Relaxed structures: Fm-3m Cu(100) on I4/m Ti4O5(001)

13 cells of Cu(100) on 2 of Ti4O5(001), with [05-1] along [110]; the film is strained by +2.4% and +2.4% in the plane and −3.6% along its normal. The learned potential PET-MAD placed the film on the substrate, for up to three pairs of terminations. DFT then relaxed up to 6 Å on each side of the interface, with the rest of the substrate held and the rest of the film rigid, and the same atoms of each slab alone.

The strained slab of Fm-3m Cu(100) alone (Cu91), relaxed in r2SCAN+rVV10:
91
Lattice="6.5905 6.5905 0 -6.5905 6.5905 0 0 0 24" pbc="T T F"
Cu -0.512 2.535 6.893
Cu 2.023 3.042 6.893
Cu -3.552 4.563 6.894
Cu -1.019 5.069 6.893
Cu 1.516 5.576 6.893
Cu 4.05 6.085 6.893
Cu 6.585 6.591 6.893
Cu -4.06 7.097 6.892
Cu -1.525 7.604 6.892
Cu 1.01 8.111 6.893
Cu 3.545 8.619 6.893
Cu -2.033 10.14 6.892
Cu 0.504 10.647 6.893
Cu 1.01 1.521 8.564
Cu -2.032 3.549 8.565
Cu 0.502 4.056 8.564
Cu 3.038 4.563 8.564
Cu -5.074 5.577 8.564
Cu -2.539 6.084 8.564
Cu -0.004 6.591 8.563
Cu 2.53 7.098 8.564
Cu 5.065 7.604 8.565
Cu -3.046 8.618 8.563
Cu -0.511 9.126 8.562
Cu 2.024 9.632 8.564
Cu -1.018 11.66 8.563
Cu -0.511 2.535 10.284
Cu 2.024 3.042 10.284
Cu -3.553 4.563 10.284
Cu -1.018 5.07 10.284
Cu 1.517 5.577 10.284
Cu 4.052 6.083 10.284
Cu 6.586 6.59 10.284
Cu -4.06 7.098 10.284
Cu -1.525 7.605 10.284
Cu 1.009 8.112 10.284
Cu 3.544 8.618 10.284
Cu -2.032 10.139 10.284
Cu 0.502 10.646 10.284
Cu 1.01 1.521 12.001
Cu -2.032 3.549 12.001
Cu 0.503 4.056 12.001
Cu 3.038 4.563 12.001
Cu -5.074 5.577 12.001
Cu -2.539 6.084 12.001
Cu -0.004 6.591 12.001
Cu 2.531 7.098 12.001
Cu 5.066 7.605 12.001
Cu -3.046 8.618 12.001
Cu -0.511 9.126 12.001
Cu 2.024 9.633 12.001
Cu -1.018 11.66 12.001
Cu -0.511 2.535 13.689
Cu 2.023 3.042 13.689
Cu -3.553 4.563 13.689
Cu -1.018 5.07 13.689
Cu 1.516 5.577 13.689
Cu 4.051 6.084 13.689
Cu 6.586 6.591 13.689
Cu -4.06 7.098 13.689
Cu -1.525 7.605 13.689
Cu 1.01 8.112 13.689
Cu 3.544 8.619 13.689
Cu -2.032 10.14 13.689
Cu 0.503 10.647 13.689
Cu 1.009 1.52 15.411
Cu -2.033 3.548 15.411
Cu 0.502 4.055 15.411
Cu 3.036 4.562 15.411
Cu -5.075 5.576 15.411
Cu -2.54 6.083 15.411
Cu -0.005 6.59 15.411
Cu 2.529 7.096 15.411
Cu 5.064 7.604 15.411
Cu -3.047 8.617 15.411
Cu -0.512 9.124 15.411
Cu 2.022 9.631 15.411
Cu -1.019 11.659 15.411
Cu -0.513 2.534 17.067
Cu 2.022 3.041 17.067
Cu -3.554 4.562 17.067
Cu -1.019 5.069 17.067
Cu 1.515 5.576 17.067
Cu 4.05 6.083 17.067
Cu 6.585 6.59 17.067
Cu -4.061 7.097 17.067
Cu -1.526 7.604 17.067
Cu 1.008 8.111 17.067
Cu 3.543 8.618 17.067
Cu -2.033 10.139 17.067
Cu 0.501 10.646 17.067
